Relaxed point defects in La3Al5O12 (Ia-3d)

Each is one defect in a periodic cell, named by the atoms that it adds and removes. Nearby atoms may have rearranged, and its site needn't be the most stable one. Unless it was free, the lattice is the bulk crystal's, which may come from another functional.

O in place of one La atom (Al20La11O49, charge -4, atomic moments summing to 0.9 μB), loosely relaxed in r2SCAN:
80
Lattice="6.2002 6.2002 -6.2002 6.2002 6.2002 6.2002 6.2002 -6.2002 -6.2002" pbc="T T T"
O 11.908 0.711 -10.72
Al 11.135 -0.11 -9.325
O 9.792 1.261 -8.795
O 13.687 2.718 -8.811
O 11.857 -0.419 -7.732
Al 12.414 3.152 -7.71
O 8.78 3.483 -7.492
O 6.798 -4.375 -6.66
O 8.052 -0.41 -6.748
O 12.968 4.433 -6.581
O 11.853 1.93 -6.536
Al 9.312 -1.555 -6.166
Al 6.212 0.014 -6.177
La 9.365 1.539 -6.202
Al 9.31 4.634 -6.222
La 15.521 4.683 -6.203
Al 6.23 6.199 -6.18
O 6.728 1.849 -5.794
O 8.012 5.719 -5.804
O 14.25 6.664 -5.62
O 10.531 -0.431 -5.505
O 8.734 -2.664 -4.9
O 14.944 2.721 -4.905
O 9.922 3.531 -4.95
La 6.219 -3.225 -4.582
Al 6.13 3.181 -4.634
La 12.401 3.173 -4.615
O 6.661 -0.508 -4.364
O 11.976 5.711 -4.363
O 12.819 0.613 -4.33
O 8.972 1.235 -3.66
O 9.763 7.541 -3.673
O 7.609 3.268 -3.602
O 5.9 4.59 -3.57
O 15.908 4.912 -3.64
O 4.852 2.383 -3.548
O 13.698 8.733 -3.546
Al 3.139 -3.111 -3.117
La 4.673 0.023 -3.083
Al 7.787 0.023 -3.089
La 10.875 -0.028 -3.08
Al 3.111 3.079 -3.076
Al 9.364 3.127 -3.079
Al 10.752 6.211 -3.093
La 14.021 6.223 -3.085
Al 9.27 9.24 -3.063
O 4.928 -2.529 -2.642
O 11.164 2.55 -2.649
O 13.688 3.679 -2.644
O 8.908 -1.256 -2.512
O 2.658 1.28 -2.531
O 9.782 4.859 -2.522
O 6.667 0.549 -1.811
O 11.968 6.723 -1.822
La 6.21 3.344 -1.624
La 12.414 9.26 -1.562
Al 12.426 3.12 -1.515
O 8.768 2.675 -1.271
O 3.641 3.506 -1.24
O 9.87 8.875 -1.245
O 10.563 0.463 -0.595
O 4.398 -0.427 -0.548
O 11.894 4.374 -0.37
O 8.043 6.674 -0.348
La 9.304 4.716 -0.12
Al 6.219 0.061 0.001
Al 9.324 1.588 0.016
Al 9.321 7.778 0.047
La 3.089 1.492 0.14
Al 6.275 6.276 0.056
O 11.76 10.556 0.226
O 5.67 1.862 0.378
O 6.786 4.409 0.49
O 10.605 6.635 0.557
O 9.843 2.751 1.261
Al 6.214 3.098 1.537
O 8.891 4.939 2.57
O 4.946 3.646 2.677
Al 7.762 6.207 3.107
O 6.63 5.632 4.341

O in place of one Al atom (Al19La12O49, charge +1, atomic moments summing to 1.8 μB), loosely relaxed in r2SCAN:
80
Lattice="6.2002 6.2002 -6.2002 6.2002 6.2002 6.2002 6.2002 -6.2002 -6.2002" pbc="T T T"
Al 12.409 0.016 -12.377
O 12.006 0.538 -10.552
Al 10.837 -0.004 -9.297
Al 9.321 3.067 -9.285
O 13.74 2.499 -8.917
O 9.694 1.257 -8.745
Al 12.446 3.046 -7.781
O 8.764 3.536 -7.46
O 13.031 4.352 -6.754
O 7.974 -0.421 -6.719
O 6.753 -4.354 -6.628
O 11.854 1.801 -6.643
Al 9.293 -1.549 -6.193
La 9.317 1.546 -6.245
Al 9.32 4.659 -6.174
La 15.496 4.665 -6.155
Al 6.247 -0.073 -5.973
O 6.684 1.768 -5.867
O 10.573 -0.419 -5.672
O 14.277 6.674 -5.688
O 8.052 5.803 -5.613
O 8.796 -2.699 -4.897
O 14.959 2.667 -4.923
O 9.835 3.527 -4.899
Al 6.138 3.039 -4.686
La 12.408 3.126 -4.679
La 6.216 -3.15 -4.65
O 12.284 5.454 -4.572
O 12.845 0.525 -4.383
O 6.638 -0.606 -4.282
O 8.859 1.239 -3.694
O 9.838 7.556 -3.663
O 7.424 3.555 -3.589
O 15.878 4.945 -3.643
O 4.889 2.523 -3.524
O 13.684 8.753 -3.523
Al 9.241 2.983 -3.169
La 10.876 0.047 -3.109
Al 15.479 3.109 -3.109
La 7.791 6.109 -3.097
La 13.839 6.186 -3.14
O 10.712 6.592 -3.075
Al 9.307 -2.959 -3.037
La 4.651 -0.039 -3.029
Al 7.764 0 -3.047
O 4.943 -2.6 -2.681
O 11.112 2.518 -2.69
O 13.665 3.649 -2.672
O 8.908 -1.234 -2.513
O 2.685 1.277 -2.531
O 9.392 4.562 -2.241
O 11.594 7.074 -2.171
O 5.812 5.642 -1.85
O 6.636 0.592 -1.815
La 6.184 3.116 -1.563
Al 12.373 3.122 -1.563
La 12.465 9.454 -1.562
O 8.716 2.622 -1.29
O 3.64 3.544 -1.283
O 9.853 8.914 -1.277
O 4.389 -0.426 -0.557
O 8.049 6.635 -0.569
O 10.625 0.425 -0.548
O 11.869 4.433 -0.427
La 3.099 1.56 -0.076
Al 6.266 -0.012 -0.039
Al 9.373 1.552 0.014
Al 6.212 6.203 -0.008
Al 9.325 7.762 -0.009
La 9.261 4.667 0.126
O 5.638 1.815 0.434
O 6.752 4.372 0.419
O 11.851 10.58 0.436
O 10.61 6.616 0.548
O 9.897 2.673 1.288
Al 6.195 3.095 1.549
O 8.884 4.918 2.6
O 4.944 3.702 2.692
Al 7.761 6.216 3.105
O 6.651 5.678 4.399

O in place of one Al atom (Al19La12O49, charge -1), loosely relaxed in r2SCAN:
80
Lattice="6.2002 6.2002 -6.2002 6.2002 6.2002 6.2002 6.2002 -6.2002 -6.2002" pbc="T T T"
O 11.957 0.542 -10.567
Al 10.793 0.004 -9.299
O 13.72 2.517 -8.921
O 9.669 1.273 -8.756
Al 12.419 3.059 -7.796
O 8.756 3.523 -7.475
O 13.019 4.349 -6.761
O 6.75 -4.366 -6.633
O 8.072 -0.49 -6.628
O 11.845 1.815 -6.649
La 9.271 1.526 -6.24
Al 9.303 4.639 -6.189
Al 9.354 -1.578 -6.144
Al 6.269 0.047 -6.149
La 15.488 4.679 -6.143
O 14.249 6.658 -5.734
O 10.611 -0.426 -5.614
O 6.816 1.849 -5.603
O 8.014 5.769 -5.645
O 8.807 -2.742 -4.882
O 14.943 2.683 -4.932
O 9.821 3.505 -4.916
La 6.205 -3.111 -4.673
La 12.365 3.134 -4.687
Al 6.166 3.126 -4.604
O 12.205 5.472 -4.623
O 6.628 -0.581 -4.352
O 12.836 0.546 -4.377
O 9.768 7.389 -3.782
O 8.882 1.282 -3.645
O 15.874 4.929 -3.644
O 10.403 6.187 -3.603
O 4.886 2.567 -3.489
O 7.432 3.663 -3.493
O 13.67 8.782 -3.543
La 4.647 -0.004 -3.125
Al 7.744 0.031 -3.104
La 10.874 0.041 -3.085
Al 9.265 3.076 -3.11
Al 15.477 3.131 -3.101
La 7.752 6.155 -3.09
La 13.748 6.207 -3.086
Al 15.485 9.28 -3.107
Al 9.282 -2.957 -3.044
O 4.936 -2.588 -2.709
O 11.11 2.554 -2.682
O 13.659 3.632 -2.679
O 2.673 1.28 -2.561
O 8.877 -1.223 -2.542
O 9.511 4.819 -2.399
O 6.607 0.586 -1.85
O 5.758 5.653 -1.835
Al 12.379 3.119 -1.561
O 12.312 6.985 -1.588
La 6.19 3.107 -1.524
La 12.393 9.25 -1.515
O 8.734 2.663 -1.282
O 3.653 3.52 -1.255
O 9.813 8.894 -1.301
O 4.364 -0.439 -0.603
O 10.6 0.43 -0.562
O 8.019 6.635 -0.552
O 11.855 4.394 -0.424
Al 6.241 -0.017 -0.078
La 3.075 1.518 -0.098
Al 9.328 1.564 -0.018
La 9.329 4.671 -0.007
Al 6.204 6.203 0.005
Al 9.296 7.765 -0.013
Al 12.394 12.39 0.003
O 5.623 1.816 0.433
O 6.745 4.376 0.428
O 11.82 10.582 0.447
O 10.579 6.658 0.563
O 9.869 2.685 1.26
Al 6.18 3.099 1.559
O 8.891 4.926 2.547
O 4.897 3.652 2.689
Al 7.757 6.193 3.093
O 6.639 5.676 4.38

O in place of one Al atom (Al19La12O49, charge -3), loosely relaxed in r2SCAN:
80
Lattice="6.2002 6.2002 -6.2002 6.2002 6.2002 6.2002 6.2002 -6.2002 -6.2002" pbc="T T T"
O 11.991 0.516 -10.572
Al 9.294 -3.098 -9.277
Al 10.851 -0.006 -9.291
O 13.651 2.641 -8.879
O 9.711 1.27 -8.755
Al 12.374 3.093 -7.775
O 8.764 3.523 -7.462
O 13.025 4.352 -6.757
O 8.077 -0.421 -6.711
O 6.756 -4.388 -6.626
O 11.837 1.831 -6.636
Al 9.342 -1.526 -6.206
Al 6.26 0.036 -6.16
La 9.287 1.561 -6.219
Al 9.321 4.653 -6.171
Al 12.465 6.144 -6.234
Al 6.214 6.177 -6.188
La 15.483 4.65 -6.128
O 7.994 5.741 -5.708
O 14.28 6.613 -5.673
O 10.616 -0.402 -5.647
O 6.812 1.834 -5.644
O 8.706 -2.523 -4.922
O 14.958 2.659 -4.916
O 9.827 3.523 -4.885
La 12.364 3.161 -4.663
La 6.241 -3.152 -4.644
Al 6.163 3.092 -4.62
O 12.304 5.381 -4.59
O 6.626 -0.558 -4.35
O 12.847 0.534 -4.373
O 10.18 6.676 -4.11
O 9.255 7.786 -3.844
O 8.895 1.258 -3.662
O 15.913 4.912 -3.619
O 4.897 2.536 -3.493
O 7.434 3.591 -3.522
O 13.68 8.78 -3.53
Al 9.231 -2.938 -3.085
La 4.647 -0.018 -3.096
Al 7.752 0.02 -3.097
La 10.881 0.021 -3.098
La 7.942 6.089 -3.113
La 13.743 6.196 -3.092
Al 15.496 9.281 -3.1
Al 9.257 3.035 -3.036
O 4.9 -2.564 -2.699
O 11.124 2.514 -2.644
O 13.69 3.608 -2.65
O 8.899 -1.209 -2.509
O 2.679 1.264 -2.54
O 9.432 4.663 -2.267
O 6.619 0.557 -1.84
O 5.797 5.649 -1.821
O 12.239 6.963 -1.612
La 6.232 3.111 -1.536
Al 12.406 3.097 -1.541
La 12.361 9.214 -1.53
O 3.687 3.523 -1.254
O 9.813 8.892 -1.295
O 8.693 2.506 -1.249
O 4.405 -0.469 -0.604
O 10.619 0.393 -0.542
O 8.027 6.634 -0.534
O 11.896 4.383 -0.412
La 3.157 1.533 0.047
Al 9.344 1.511 0.024
La 9.35 4.619 -0.049
Al 6.223 6.208 -0.012
Al 9.304 7.748 -0.011
O 5.715 1.812 0.411
O 6.753 4.376 0.438
O 11.816 10.545 0.437
O 10.587 6.644 0.568
O 9.885 2.656 1.274
Al 6.199 3.092 1.555
O 8.879 4.914 2.572
O 4.895 3.645 2.659
Al 7.76 6.189 3.107
O 6.621 5.649 4.366

O in place of one Al atom (Al19La12O49, charge -5), loosely relaxed in r2SCAN:
80
Lattice="6.2002 6.2002 -6.2002 6.2002 6.2002 6.2002 6.2002 -6.2002 -6.2002" pbc="T T T"
O 11.741 0.357 -10.613
Al 9.348 3.041 -9.32
Al 10.818 -0.089 -9.236
O 13.747 2.622 -8.79
O 9.716 1.223 -8.732
Al 12.439 3.087 -7.769
O 8.846 3.442 -7.523
O 8.117 -0.477 -6.674
O 13.055 4.351 -6.723
O 11.875 1.827 -6.635
Al 9.382 4.573 -6.26
Al 9.405 -1.558 -6.165
La 9.315 1.503 -6.211
Al 12.515 6.133 -6.219
Al 6.3 0.04 -6.137
La 15.582 4.645 -6.086
Al 6.321 6.273 -6.113
O 8.043 5.522 -5.784
O 10.667 -0.404 -5.644
O 6.869 1.821 -5.611
O 14.305 6.6 -5.644
O 7.597 -4.788 -4.856
O 14.976 2.641 -4.872
O 9.864 3.472 -4.948
O 8.858 -2.508 -4.838
La 6.292 -3.143 -4.693
La 12.395 3.162 -4.679
Al 6.204 3.084 -4.597
O 12.25 5.422 -4.565
O 12.874 0.541 -4.352
O 6.665 -0.559 -4.329
O 8.909 1.243 -3.647
O 9.823 7.66 -3.623
O 4.936 2.517 -3.464
O 7.462 3.582 -3.49
O 15.867 4.838 -3.52
O 13.739 8.758 -3.529
La 4.677 -0.026 -3.07
Al 7.81 -0.028 -3.071
Al 9.262 3.08 -3.079
La 13.747 6.188 -3.079
La 7.968 6.288 -3.103
Al 9.343 9.316 -3.081
La 10.913 0.029 -3.023
Al 3.083 3.06 -3.018
O 4.956 -2.591 -2.689
O 11.072 2.597 -2.741
O 13.668 3.618 -2.664
O 8.954 -1.25 -2.475
O 2.715 1.247 -2.532
O 9.481 4.725 -2.337
O 6.668 0.538 -1.82
O 5.812 5.634 -1.781
Al 12.324 3.161 -1.611
O 12.317 6.981 -1.578
La 6.258 3.118 -1.517
La 12.422 9.258 -1.504
O 8.721 2.543 -1.239
O 3.708 3.471 -1.204
O 9.905 8.91 -1.195
O 12.707 1.799 -0.664
O 4.466 -0.503 -0.581
O 10.567 0.361 -0.605
O 11.894 4.446 -0.454
O 8.07 6.649 -0.482
La 9.396 4.64 -0.099
Al 9.361 1.505 0.023
Al 6.26 6.205 0.015
Al 9.355 7.756 0.039
La 3.256 1.497 0.257
O 6.809 4.379 0.443
O 5.79 1.808 0.456
O 11.816 10.484 0.452
O 10.635 6.647 0.607
O 9.894 2.663 1.263
Al 6.264 3.109 1.584
O 8.928 4.914 2.574
O 5.034 3.748 2.703
Al 7.792 6.18 3.125
O 6.673 5.598 4.365

O in place of one Al atom (Al19La12O49, charge -2, atomic moments summing to 0.9 μB), loosely relaxed in r2SCAN:
80
Lattice="6.2002 6.2002 -6.2002 6.2002 6.2002 6.2002 6.2002 -6.2002 -6.2002" pbc="T T T"
O 11.974 0.53 -10.572
Al 10.821 -0.007 -9.298
O 13.679 2.556 -8.918
O 9.691 1.266 -8.762
Al 12.399 3.054 -7.793
O 8.755 3.523 -7.467
O 13.022 4.339 -6.793
O 8.08 -0.458 -6.666
O 6.759 -4.384 -6.63
O 11.837 1.808 -6.647
Al 9.352 -1.552 -6.174
Al 6.272 0.042 -6.152
La 9.276 1.536 -6.233
Al 9.31 4.639 -6.178
Al 12.458 6.132 -6.248
Al 6.199 6.174 -6.188
La 15.472 4.656 -6.137
O 8.02 5.765 -5.655
O 14.262 6.638 -5.715
O 10.617 -0.417 -5.627
O 6.813 1.838 -5.618
O 8.747 -2.644 -4.918
O 14.955 2.663 -4.921
O 9.82 3.51 -4.901
La 6.208 -3.122 -4.668
La 12.371 3.141 -4.676
Al 6.155 3.104 -4.612
O 12.317 5.376 -4.611
O 6.63 -0.575 -4.351
O 12.836 0.521 -4.372
O 10.418 6.72 -3.777
O 9.487 7.711 -3.815
O 8.886 1.273 -3.653
O 15.896 4.917 -3.64
O 4.885 2.543 -3.489
O 7.414 3.626 -3.505
O 13.669 8.777 -3.533
Al 9.255 -2.944 -3.066
La 4.652 -0.028 -3.122
Al 7.743 0.031 -3.096
La 10.873 0.036 -3.077
Al 9.254 3.074 -3.063
Al 15.485 3.118 -3.098
La 7.826 6.105 -3.088
La 13.745 6.194 -3.096
Al 15.485 9.272 -3.111
O 4.914 -2.588 -2.706
O 11.113 2.536 -2.655
O 13.683 3.608 -2.658
O 8.882 -1.217 -2.533
O 2.679 1.261 -2.549
O 9.441 4.747 -2.346
O 6.603 0.567 -1.836
O 5.779 5.643 -1.833
Al 12.396 3.104 -1.556
O 12.28 6.967 -1.592
La 6.219 3.09 -1.522
La 12.368 9.232 -1.517
O 8.707 2.568 -1.263
O 3.671 3.52 -1.259
O 9.81 8.891 -1.296
O 4.376 -0.45 -0.588
O 10.611 0.406 -0.548
O 8.023 6.631 -0.547
O 11.88 4.386 -0.426
La 3.095 1.534 -0.08
La 9.349 4.643 -0.068
Al 9.335 1.533 0.003
Al 6.215 6.193 -0.002
Al 9.3 7.75 -0.01
O 5.638 1.805 0.449
O 6.747 4.361 0.428
O 11.82 10.561 0.443
O 10.586 6.647 0.569
O 9.88 2.669 1.261
Al 6.181 3.1 1.568
O 8.888 4.912 2.561
O 4.901 3.675 2.688
Al 7.759 6.178 3.094
O 6.641 5.662 4.382

O in place of one Al atom (Al19La12O49, charge -4, atomic moments summing to 0.9 μB), loosely relaxed in r2SCAN:
80
Lattice="6.2002 6.2002 -6.2002 6.2002 6.2002 6.2002 6.2002 -6.2002 -6.2002" pbc="T T T"
O 11.891 0.409 -10.598
Al 10.842 -0.06 -9.281
Al 9.338 3.047 -9.319
O 9.732 1.237 -8.754
O 13.736 2.679 -8.737
Al 12.41 3.112 -7.736
O 8.822 3.456 -7.507
O 8.118 -0.45 -6.695
O 13.018 4.376 -6.69
O 11.872 1.837 -6.614
Al 9.409 -1.53 -6.188
La 9.322 1.52 -6.221
Al 9.345 4.589 -6.232
Al 12.484 6.146 -6.195
Al 6.246 6.169 -6.177
Al 6.302 0.027 -6.147
La 15.523 4.63 -6.134
O 8.009 5.58 -5.781
O 10.675 -0.39 -5.655
O 14.294 6.61 -5.653
O 6.857 1.822 -5.625
O 14.974 2.641 -4.898
O 9.85 3.487 -4.919
O 8.87 -2.458 -4.849
La 6.317 -3.161 -4.639
Al 6.194 3.084 -4.61
La 12.373 3.175 -4.641
O 7.902 7.708 -4.617
O 12.237 5.441 -4.534
O 12.875 0.535 -4.367
O 6.665 -0.563 -4.333
O 8.911 1.248 -3.647
O 15.895 4.867 -3.59
O 9.756 7.676 -3.65
O 4.927 2.521 -3.479
O 7.454 3.586 -3.496
O 13.726 8.75 -3.536
Al 9.297 -3.036 -3.085
La 4.673 -0.036 -3.092
Al 7.793 -0.009 -3.068
La 10.906 -0.005 -3.082
Al 3.099 3.079 -3.065
Al 9.276 3.053 -3.055
La 7.918 6.155 -3.076
La 13.768 6.179 -3.076
O 4.943 -2.577 -2.682
O 11.112 2.531 -2.673
O 13.689 3.596 -2.649
O 8.939 -1.227 -2.463
O 2.709 1.246 -2.541
O 9.512 4.704 -2.34
O 6.643 0.546 -1.818
O 5.808 5.639 -1.803
Al 12.387 3.091 -1.555
O 12.284 6.955 -1.596
La 6.247 3.098 -1.518
La 12.408 9.229 -1.516
O 8.721 2.532 -1.241
O 3.706 3.512 -1.246
O 9.903 8.89 -1.225
O 4.427 -0.488 -0.567
O 10.604 0.365 -0.574
O 12.87 1.771 -0.522
O 8.071 6.624 -0.508
O 11.925 4.391 -0.421
La 9.417 4.623 -0.087
Al 9.365 1.501 0.024
Al 6.264 6.209 0.006
Al 9.35 7.74 0.018
La 3.188 1.519 0.057
O 6.798 4.364 0.434
O 11.812 10.505 0.44
O 5.725 1.803 0.456
O 10.632 6.632 0.596
O 9.909 2.651 1.267
Al 6.245 3.099 1.575
O 8.916 4.905 2.567
O 5.007 3.708 2.705
Al 7.784 6.174 3.108
O 6.648 5.611 4.352

La in place of one O atom (Al20La13O47, charge +1, atomic moments summing to 1.2 μB), loosely relaxed in r2SCAN:
80
Lattice="6.2002 6.2002 -6.2002 6.2002 6.2002 6.2002 6.2002 -6.2002 -6.2002" pbc="T T T"
O 11.99 0.56 -10.613
Al 10.81 0.088 -9.379
Al 9.409 -2.881 -9.319
O 13.683 2.582 -8.921
O 9.67 1.328 -8.801
O 11.849 -0.513 -8.078
Al 12.392 3.162 -7.838
O 8.769 3.746 -7.366
O 7.947 -0.386 -6.873
O 11.675 1.909 -6.832
O 6.72 -4.426 -6.653
O 12.989 4.373 -6.668
Al 12.016 0.115 -6.382
Al 9.16 -1.541 -6.292
La 15.455 4.678 -6.266
La 9.187 1.59 -6.191
Al 9.523 4.66 -5.975
O 8.116 5.765 -5.937
O 6.714 1.839 -5.801
O 10.377 -0.411 -5.75
O 14.212 6.636 -5.666
O 8.682 -2.641 -4.98
O 9.938 3.458 -4.841
La 6.204 -3.098 -4.725
Al 6.197 3.131 -4.668
La 12.352 3.061 -4.703
O 6.662 -0.539 -4.441
O 11.943 5.648 -4.415
O 8.879 1.282 -3.692
O 15.906 5.013 -3.736
O 9.701 7.479 -3.667
O 7.511 3.671 -3.612
O 4.93 2.61 -3.496
O 13.659 8.779 -3.501
Al 9.257 -3.051 -3.164
La 4.721 0.038 -3.155
La 10.861 0.014 -3.182
La 13.892 6.229 -3.162
Al 7.765 0.011 -3.145
Al 9.312 3.072 -3.088
Al 10.833 6.209 -3.139
La 7.728 6.205 -3.013
O 4.928 -2.51 -2.776
O 11.106 2.554 -2.664
O 13.754 3.558 -2.731
O 8.873 -1.259 -2.593
O 9.741 4.928 -2.6
O 2.691 0.889 -2.152
O 6.646 0.561 -1.866
O 11.927 6.775 -1.861
Al 2.066 -0.773 -1.731
Al 12.435 3.043 -1.604
La 6.291 3.22 -1.55
La 12.267 9.246 -1.577
O 8.729 2.635 -1.327
O 3.632 3.566 -1.326
O 9.87 8.937 -1.349
O 10.534 0.417 -0.575
O 4.48 -0.453 -0.523
O 11.884 4.364 -0.511
O 8.03 6.797 -0.515
La 9.292 4.651 -0.171
Al 12.391 6.172 -0.058
Al 9.444 7.795 -0.112
Al 6.249 0.021 -0.047
Al 12.292 0.024 -0.009
Al 9.279 1.553 -0.044
La 3.234 1.621 0.064
O 5.721 1.892 0.407
O 11.819 10.592 0.419
O 10.613 6.619 0.5
O 6.696 4.605 0.588
O 9.827 2.689 1.203
O 8.883 8.792 1.31
Al 6.205 3.17 1.558
La 7.703 6.692 1.972
O 4.867 3.653 2.619
O 8.874 4.833 2.782
Al 9.351 3.052 2.978
O 6.53 5.522 4.371

La in place of one O atom (Al20La13O47, charge +3), loosely relaxed in r2SCAN:
80
Lattice="6.2002 6.2002 -6.2002 6.2002 6.2002 6.2002 6.2002 -6.2002 -6.2002" pbc="T T T"
O 11.988 0.569 -10.614
Al 10.825 0.081 -9.362
Al 9.41 -2.864 -9.332
O 13.685 2.543 -8.917
O 9.696 1.333 -8.78
Al 12.401 3.144 -7.829
O 8.759 3.756 -7.374
O 7.958 -0.388 -6.871
O 11.744 1.896 -6.756
O 12.986 4.392 -6.68
O 6.72 -4.423 -6.643
Al 12.068 0.075 -6.358
Al 9.178 -1.537 -6.286
La 15.457 4.682 -6.272
La 9.196 1.583 -6.205
Al 9.494 4.671 -5.973
O 8.089 5.767 -5.916
O 6.722 1.845 -5.794
O 10.409 -0.406 -5.75
O 14.203 6.643 -5.661
O 8.69 -2.641 -4.979
O 9.893 3.47 -4.83
La 6.23 -3.088 -4.716
Al 6.188 3.138 -4.666
La 12.287 3.212 -4.721
O 6.649 -0.544 -4.439
O 11.938 5.657 -4.392
O 8.864 1.285 -3.688
O 15.898 5.025 -3.725
O 9.689 7.474 -3.676
O 7.475 3.691 -3.556
O 4.908 2.599 -3.502
O 13.672 8.774 -3.504
Al 9.263 -3.053 -3.17
La 10.808 -0.025 -3.177
La 13.902 6.273 -3.153
La 4.73 0.002 -3.126
Al 7.748 0.015 -3.146
Al 9.286 3.049 -3.092
La 7.72 6.248 -3.104
Al 10.823 6.217 -3.118
O 4.932 -2.523 -2.765
O 13.746 3.454 -2.776
O 11.132 2.523 -2.689
O 8.85 -1.267 -2.599
O 9.695 4.936 -2.578
O 2.664 0.857 -2.144
O 6.637 0.595 -1.863
O 5.721 5.68 -1.882
O 11.917 6.778 -1.842
Al 2.036 -0.791 -1.729
Al 12.438 3.03 -1.601
La 6.222 3.158 -1.557
La 12.267 9.245 -1.576
O 9.87 8.935 -1.371
O 8.711 2.678 -1.317
O 3.635 3.564 -1.333
O 10.518 0.428 -0.589
O 4.475 -0.452 -0.499
O 11.884 4.363 -0.517
O 8.071 6.701 -0.468
La 9.429 4.619 -0.182
Al 9.456 7.788 -0.143
Al 6.247 0.044 -0.047
Al 12.27 0.035 -0.018
Al 9.263 1.556 -0.044
Al 12.411 6.194 -0.042
La 3.217 1.622 0.056
O 5.712 1.894 0.4
O 11.813 10.598 0.413
O 6.743 4.575 0.522
O 10.601 6.606 0.525
O 9.838 2.703 1.196
O 8.863 8.79 1.268
Al 6.223 3.177 1.547
La 7.789 6.75 2.006
O 4.879 3.661 2.609
O 8.86 4.84 2.739
Al 9.357 3.052 2.977
O 6.509 5.556 4.341

La in place of one O atom (Al20La13O47, charge +5), loosely relaxed in r2SCAN:
80
Lattice="6.2002 6.2002 -6.2002 6.2002 6.2002 6.2002 6.2002 -6.2002 -6.2002" pbc="T T T"
O 11.984 0.568 -10.665
Al 10.811 0.064 -9.442
Al 9.389 -2.89 -9.297
O 13.676 2.493 -8.889
O 9.736 1.325 -8.764
Al 12.428 3.084 -7.76
O 8.778 3.767 -7.446
O 8.004 -0.378 -6.822
O 12.983 4.406 -6.675
O 6.738 -4.426 -6.64
Al 12.16 -0.031 -6.568
O 11.91 1.812 -6.509
Al 9.247 -1.507 -6.242
La 9.201 1.598 -6.216
La 15.449 4.655 -6.22
Al 9.499 4.677 -6.03
O 8.087 5.769 -5.998
O 6.734 1.833 -5.789
O 10.534 -0.342 -5.73
O 14.213 6.645 -5.658
O 8.721 -2.619 -4.948
O 9.885 3.492 -4.857
La 6.227 -3.09 -4.685
Al 6.183 3.128 -4.679
La 12.264 3.469 -4.657
O 6.632 -0.559 -4.424
O 11.952 5.76 -4.398
O 8.861 1.266 -3.706
O 15.866 4.999 -3.748
O 9.683 7.475 -3.683
O 7.49 3.673 -3.579
O 4.897 2.6 -3.512
O 13.676 8.815 -3.5
La 7.745 6.178 -3.229
Al 9.246 -3.095 -3.138
La 10.705 -0.095 -3.116
La 4.735 -0.001 -3.135
Al 7.725 0.016 -3.142
Al 9.279 3.039 -3.109
Al 10.828 6.248 -3.094
La 13.929 6.324 -3.12
O 11.203 2.41 -2.767
O 13.729 3.497 -2.756
O 4.937 -2.562 -2.683
O 8.834 -1.262 -2.556
O 9.742 4.91 -2.601
O 2.649 0.912 -2.268
O 5.737 5.629 -2.013
O 6.634 0.621 -1.864
Al 2.037 -0.768 -1.759
O 11.936 6.774 -1.822
Al 12.44 3.017 -1.59
La 6.24 3.116 -1.587
La 12.251 9.227 -1.56
O 8.749 2.67 -1.332
O 3.661 3.586 -1.312
O 9.83 8.903 -1.327
O 10.507 0.4 -0.622
O 4.472 -0.409 -0.512
O 11.88 4.35 -0.513
O 7.993 6.624 -0.423
La 9.445 4.611 -0.16
Al 6.258 0.104 -0.057
Al 9.376 7.742 -0.115
Al 12.265 0.043 -0.047
Al 9.276 1.553 -0.039
La 3.207 1.651 0.043
Al 12.419 6.187 -0.03
O 5.718 1.937 0.392
O 11.825 10.6 0.391
O 10.573 6.604 0.536
O 6.678 4.661 0.571
O 9.848 2.698 1.216
O 8.751 8.679 1.326
Al 6.203 3.202 1.564
La 7.581 6.777 2.087
O 4.858 3.663 2.644
O 8.845 4.921 2.674
Al 9.358 3.076 3.003
O 6.511 5.596 4.26

La in place of one O atom (Al20La13O47, charge +2, atomic moments summing to 0.6 μB), loosely relaxed in r2SCAN:
80
Lattice="6.2002 6.2002 -6.2002 6.2002 6.2002 6.2002 6.2002 -6.2002 -6.2002" pbc="T T T"
O 11.997 0.566 -10.61
Al 10.819 0.071 -9.374
Al 9.392 -2.892 -9.33
O 13.692 2.578 -8.923
O 9.685 1.314 -8.786
Al 12.399 3.155 -7.832
O 8.766 3.746 -7.368
O 7.948 -0.382 -6.868
O 11.704 1.895 -6.813
O 12.986 4.377 -6.666
O 6.724 -4.421 -6.648
Al 12.018 0.093 -6.382
Al 9.159 -1.544 -6.297
La 15.456 4.68 -6.267
La 9.189 1.588 -6.188
Al 9.511 4.663 -5.975
O 8.104 5.767 -5.931
O 10.383 -0.418 -5.76
O 6.725 1.853 -5.791
O 14.203 6.637 -5.665
O 8.686 -2.644 -4.984
O 9.913 3.472 -4.826
La 6.221 -3.09 -4.718
Al 6.194 3.144 -4.661
La 12.334 3.101 -4.697
O 6.659 -0.535 -4.436
O 11.93 5.641 -4.401
O 8.874 1.297 -3.673
O 15.907 5.005 -3.735
O 9.699 7.481 -3.678
O 7.482 3.7 -3.556
O 4.917 2.597 -3.5
O 13.667 8.769 -3.505
Al 9.273 -3.036 -3.173
La 10.859 0.02 -3.175
La 13.893 6.234 -3.155
La 4.72 0.022 -3.138
Al 7.762 0.018 -3.143
Al 9.299 3.078 -3.076
Al 10.824 6.208 -3.124
La 7.729 6.273 -3.057
O 4.936 -2.52 -2.77
O 11.1 2.57 -2.655
O 13.746 3.562 -2.736
O 8.875 -1.251 -2.6
O 9.689 4.948 -2.564
O 2.67 0.883 -2.176
O 6.64 0.576 -1.861
O 5.699 5.662 -1.888
O 11.92 6.777 -1.85
Al 2.057 -0.775 -1.738
Al 12.438 3.046 -1.598
La 6.231 3.153 -1.553
La 12.274 9.25 -1.579
O 9.878 8.947 -1.364
O 8.697 2.685 -1.304
O 3.634 3.555 -1.332
O 10.524 0.43 -0.582
O 8.067 6.743 -0.569
O 4.473 -0.452 -0.521
O 11.882 4.37 -0.498
La 9.39 4.647 -0.115
Al 9.449 7.793 -0.142
Al 6.242 0.016 -0.039
Al 12.284 0.03 -0.014
La 3.215 1.616 0.048
Al 9.263 1.558 -0.044
Al 12.404 6.192 -0.047
O 5.707 1.882 0.4
O 11.816 10.6 0.42
O 6.735 4.559 0.514
O 10.616 6.629 0.515
O 9.838 2.682 1.209
O 8.859 8.776 1.285
Al 6.217 3.163 1.547
La 7.734 6.658 1.926
O 4.883 3.666 2.606
O 8.884 4.82 2.772
Al 9.359 3.038 2.991
O 6.522 5.529 4.36
